Relaxed point defects in Li2U3V2O15 (I41/amd)

Each is one defect in a periodic cell, named by the atoms that it adds and removes. Nearby atoms may have rearranged, and its site needn't be the most stable one. Unless it was free, the lattice is the bulk crystal's, which may come from another functional.

Cr in place of one V atom (CrLi8O60U12V7, atomic moments summing to 0.9 μB), loosely relaxed in HSE06:
88
Lattice="-7.3597 -7.3597 0 7.3597 -7.3597 0 -3.6799 -3.6799 12.3362" pbc="T T T"
Li 0.002 -12.873 0.736
Li 0.002 -5.519 0.752
O -1.877 -12.888 0.937
O -5.48 -5.515 0.939
O -1.886 -5.529 0.926
O 1.889 -5.517 0.928
U -3.683 -5.521 0.982
U 3.686 -5.522 0.981
O -3.678 -10.497 1.175
O 3.683 -10.496 1.174
O -3.683 -7.906 1.175
O 3.68 -7.907 1.174
O -0.001 -9.219 1.298
O -0.004 -1.829 1.3
V -3.679 -9.202 2.286
V 3.682 -9.201 2.286
O 0 -6.927 2.921
O -0.001 -4.119 2.919
O 0.009 -14.299 2.978
O -0.008 -11.468 2.973
U 0.001 -9.188 3.096
O -3.677 -5.521 3.076
O 3.68 -5.52 3.076
U 0.001 -1.857 3.097
O -5.09 -9.203 3.239
O -2.268 -9.199 3.239
O 2.27 -9.197 3.238
O 5.092 -9.204 3.242
Cr 0.001 -12.882 3.854
V 0.001 -5.522 3.882
O -7.357 -9.235 4.894
O 0.003 -9.167 4.892
O -1.266 -12.865 4.992
O 1.269 -12.894 4.992
O -1.298 -5.518 4.99
O 1.3 -5.524 4.988
U -3.653 -12.88 5.173
O -3.672 -11.084 5.223
O -3.685 -7.319 5.224
O 3.707 -7.317 5.224
U -3.705 -5.523 5.173
O -3.702 -3.726 5.224
Li -3.681 -9.202 5.417
Li 3.684 -9.202 5.411
Li -7.363 -9.202 6.942
Li 0.002 -9.198 6.941
O 0.002 -14.678 7.095
U -0.001 -12.879 7.132
O -7.369 -11.085 7.105
O -0.006 -11.081 7.095
O 0.005 -7.315 7.105
U -0.001 -5.52 7.157
O -4.977 -12.877 7.334
O -2.388 -12.882 7.332
O -4.974 -5.519 7.335
O -2.386 -5.525 7.333
O 3.679 -9.204 7.448
O -3.682 -9.203 7.452
V -3.682 -12.879 8.447
V -3.679 -5.52 8.447
O -8.769 -9.202 9.09
O -5.952 -9.202 9.099
O -1.408 -9.198 9.098
O 1.409 -9.198 9.091
O -0.001 -12.881 9.25
U 3.68 -9.2 9.246
U -3.679 -9.2 9.25
O -0.001 -5.521 9.255
O -3.679 -14.289 9.401
O -3.68 -11.469 9.402
O -3.678 -6.929 9.402
O -3.679 -4.109 9.401
V -7.363 -9.2 10.049
V 0.003 -9.198 10.049
O -3.676 -16.556 11.045
O -3.676 -9.197 11.049
O -7.363 -10.495 11.164
O 0.01 -10.493 11.162
O -7.368 -7.906 11.162
O 0.004 -7.903 11.162
U 0 -12.879 11.343
U -7.36 -12.879 11.351
O -5.564 -12.88 11.404
O -1.797 -12.866 11.402
O 1.797 -12.89 11.399
O -1.797 -5.516 11.406
Li -3.68 -12.88 11.582
Li -3.681 -5.518 11.584

Cr in place of one V atom (CrLi8O60U12V7, charge -1, atomic moments summing to 1.8 μB), loosely relaxed in HSE06:
88
Lattice="-7.3597 -7.3597 0 7.3597 -7.3597 0 -3.6799 -3.6799 12.3362" pbc="T T T"
Li 0.003 -12.873 0.783
Li 0.003 -5.517 0.78
O -1.879 -12.887 0.916
O -5.476 -5.516 0.92
O -1.883 -5.529 0.927
O 1.887 -5.517 0.93
U -3.678 -5.52 0.986
U 3.684 -5.522 0.984
O -3.672 -10.497 1.157
O 3.681 -10.5 1.152
O -3.685 -7.905 1.156
O 3.685 -7.902 1.151
O -0.005 -9.218 1.271
O -0.003 -1.832 1.272
V -3.678 -9.201 2.279
V 3.682 -9.201 2.268
O -0.005 -14.356 2.931
O 0 -11.413 2.929
O -0.001 -6.934 2.936
O 0 -4.113 2.934
O -3.656 -12.881 3.073
U -7.362 -9.169 3.079
U 0.003 -9.238 3.077
O -3.698 -5.52 3.073
O -5.072 -9.207 3.24
O -2.285 -9.194 3.241
O 2.287 -9.191 3.228
O 5.074 -9.211 3.235
Cr -0.001 -12.885 3.863
V 0 -5.523 3.888
O -7.361 -9.183 4.884
O 0.011 -9.218 4.882
O -1.301 -5.518 5.002
O 1.303 -5.524 5
O -1.291 -12.877 5.081
O 1.291 -12.888 5.079
U -3.609 -12.881 5.186
O -3.638 -11.083 5.239
O 3.626 -11.084 5.237
O -3.717 -7.319 5.239
O 3.734 -7.319 5.238
U -3.75 -5.522 5.184
Li -3.68 -9.201 5.398
Li 3.684 -9.202 5.395
Li -7.363 -9.195 6.905
Li 0.004 -9.205 6.904
O 0.003 -14.681 7.103
U -0.002 -12.88 7.11
O -7.368 -11.082 7.096
O -0.008 -11.079 7.103
O 0.003 -7.318 7.096
U -0.001 -5.52 7.138
O -2.38 -5.521 7.35
O -4.983 -12.879 7.352
O -2.395 -12.884 7.381
O -4.968 -5.519 7.382
O -3.681 -9.203 7.456
O 3.679 -9.203 7.455
V -3.699 -12.88 8.469
V -3.663 -5.519 8.468
O -8.772 -9.203 9.088
O -5.948 -9.203 9.091
O -1.412 -9.197 9.09
O 1.413 -9.197 9.089
O -0.002 -5.521 9.247
U -3.679 -16.559 9.254
O -0.001 -12.881 9.258
U -3.678 -9.2 9.256
O -3.697 -14.296 9.422
O -3.698 -11.462 9.418
O -3.659 -6.936 9.417
O -3.661 -4.102 9.421
V -7.36 -9.202 10.04
V 0.001 -9.195 10.04
O -3.675 -16.556 11.054
O -7.358 -10.498 11.15
O 0.006 -10.489 11.149
O -3.675 -9.196 11.055
O -7.363 -7.909 11.149
O -0.001 -7.899 11.149
U -7.36 -12.879 11.341
U 0 -12.879 11.32
O -5.563 -12.882 11.392
O -1.801 -12.869 11.382
O 1.801 -12.887 11.377
O -1.798 -5.513 11.396
Li -3.679 -12.893 11.589
Li -3.682 -5.505 11.591
